Relaxed point defects in Cu2GeO3 (Cc)

Each is one defect in a periodic cell, named by the atoms that it adds and removes. Nearby atoms may have rearranged, and its site needn't be the most stable one. Unless it was free, the lattice is the bulk crystal's, which may come from another functional.

One interstitial Ga atom (Cu24GaGe12O36, charge +3), loosely relaxed in r2SCAN:
73
Lattice="-6.5799 -5.3243 -5.1152 -6.5799 5.3243 -5.1152 3.2938 0 -10.2103" pbc="T T T"
Ge -8.19 0.906 -17.896
O -7.928 0.314 -16.212
O -5.239 -0.863 -15.962
O -5.291 2.991 -15.546
Ge -8.88 -0.974 -15.357
Ge -3.567 -0.932 -15.404
Cu -6.448 1.301 -15.306
Cu -3.768 -3.961 -15.156
Cu -3.234 3.323 -14.857
Cu -5.846 -2.135 -14.692
O -3.378 -0.389 -13.672
O -8.742 -0.395 -13.648
O -6.022 0.791 -13.396
O -3.307 -4.601 -13.263
O -3.499 2.471 -13.152
O -6.113 -2.891 -12.983
Ge -9.603 1.05 -12.977
O -0.719 -2.898 -12.892
Ge -4.338 0.937 -12.874
Cu -1.975 -1.381 -12.713
Cu -7.109 -1.127 -12.694
Cu -4.536 4.144 -12.636
Cu -6.649 2.147 -12.217
Cu -3.951 -3.237 -12.124
Cu -1.024 1.788 -11.784
O -9.488 0.699 -11.18
O 1.392 0.43 -11.05
O -4.158 0.513 -11.116
O -1.31 -0.573 -10.905
O -3.981 4.331 -10.751
O -6.801 -0.735 -10.731
O -4.153 -2.314 -10.511
O -6.688 2.899 -10.495
O -9.754 -2.103 -10.43
Ge -10.569 -0.507 -10.419
Ge -5.079 -0.831 -10.315
Ge 0.329 -0.849 -10.273
O -1.401 2.825 -10.27
Cu -7.807 1.174 -10.138
Cu -5.427 -3.879 -10.046
Cu -2.777 1.28 -9.924
Cu -2.025 -1.923 -9.757
Cu -7.477 -2.049 -9.554
Cu -4.649 3.123 -9.474
O -4.91 -0.454 -8.551
O -10.443 -0.256 -8.614
O 0.482 -0.381 -8.527
O -4.741 -4.277 -8.239
O -7.565 0.895 -8.197
O -2.081 -2.806 -8.091
O -2.178 0.851 -8.02
O -7.818 -2.895 -7.918
O -4.919 2.307 -7.802
Ge -5.875 0.826 -7.713
Ge -0.444 0.938 -7.684
Cu -3.287 -1.136 -7.611
Cu -9.29 -1.529 -7.536
Cu -6.153 3.817 -7.455
Cu -8.232 2.151 -6.979
Cu -5.456 -3.149 -6.944
Cu -2.899 2.083 -6.776
O -5.796 0.313 -5.987
O -0.224 0.466 -5.941
O -5.713 4.717 -5.698
O -2.735 -1.105 -5.64
O -5.888 -2.403 -5.301
Ge -1.029 -0.953 -5.167
Cu -4.086 0.272 -5.006
Cu -3.501 -2.242 -4.343
Ga -4.397 2.438 -3.91
O -0.92 -0.507 -3.405
O -3.577 0.712 -3.09
Ge -1.846 0.801 -2.598

One interstitial Ga atom (Cu24GaGe12O36, charge +1), loosely relaxed in r2SCAN:
73
Lattice="-6.5799 -5.3243 -5.1152 -6.5799 5.3243 -5.1152 3.2938 0 -10.2103" pbc="T T T"
Ge -8.089 0.889 -17.939
O -7.962 0.469 -16.18
O -5.128 -0.823 -15.983
O -5.203 2.876 -15.514
Ge -8.856 -0.889 -15.387
Ge -3.458 -0.925 -15.438
Cu -3.855 -4.03 -15.209
Cu -6.465 1.288 -15.216
Cu -5.839 -2.173 -14.857
Cu -3.161 3.291 -14.697
O -3.322 -0.471 -13.691
O -8.633 -0.523 -13.624
O -3.192 -4.484 -13.341
O -0.698 0.587 -13.295
O -5.922 0.835 -13.311
O -6.03 -2.981 -13.149
O -3.325 2.401 -13.057
O -0.553 -2.966 -13.018
Ge -4.204 0.883 -12.885
Ge -9.627 0.719 -12.788
Cu -1.837 -1.332 -12.652
Cu -6.695 -1.135 -12.728
Cu -4.615 3.898 -12.545
Cu -3.871 -3.194 -12.157
Cu -1.34 1.961 -12.138
Cu -6.594 2.123 -12.07
O -3.965 0.461 -11.142
O -9.6 0.314 -11.018
O 1.253 0.324 -10.999
O -6.635 -0.342 -10.847
O -1.313 -1.016 -10.735
O -4 4.582 -10.703
O -4.186 -2.362 -10.523
Cu -8.018 -1.611 -10.535
O -1.38 2.95 -10.54
Ge -4.993 -0.805 -10.352
O -6.97 2.991 -10.437
Ge 0.353 -1.026 -10.177
Ge -10.74 -0.908 -10.224
Cu -5.093 -4.294 -10.092
Cu -8.238 1.466 -10.102
Cu -2.672 1.398 -10.018
Cu -4.724 3.255 -9.556
Cu -1.981 -2.241 -9.486
Ga -6.651 -2.75 -8.857
O -4.853 -0.395 -8.579
O -10.45 -0.461 -8.509
O 0.509 -0.516 -8.445
O -7.605 0.774 -8.233
O -2.083 0.877 -8.207
O -4.763 -4.668 -8.091
Cu -8.396 -1.016 -7.898
O -5.08 2.403 -7.919
O -8.226 -2.968 -7.799
O -2.279 -3.028 -7.815
Ge -5.887 0.851 -7.76
Ge -0.392 0.889 -7.723
Cu -6.363 3.924 -7.577
Cu -3.553 -1.479 -7.537
Cu -8.309 2.073 -7.007
Cu -2.874 2.091 -7.035
Cu -5.37 -3.385 -6.826
O -5.742 0.356 -6.032
O -0.277 0.468 -5.959
O -2.985 -0.784 -5.668
O -5.807 4.57 -5.712
O -3.217 2.923 -5.384
O -5.854 -2.448 -5.308
Ge -1.284 -0.822 -5.166
Cu -4.085 1.054 -5.058
Cu -3.623 -2.122 -4.468
O -1.184 -0.356 -3.406
Ge -2.331 0.758 -2.512
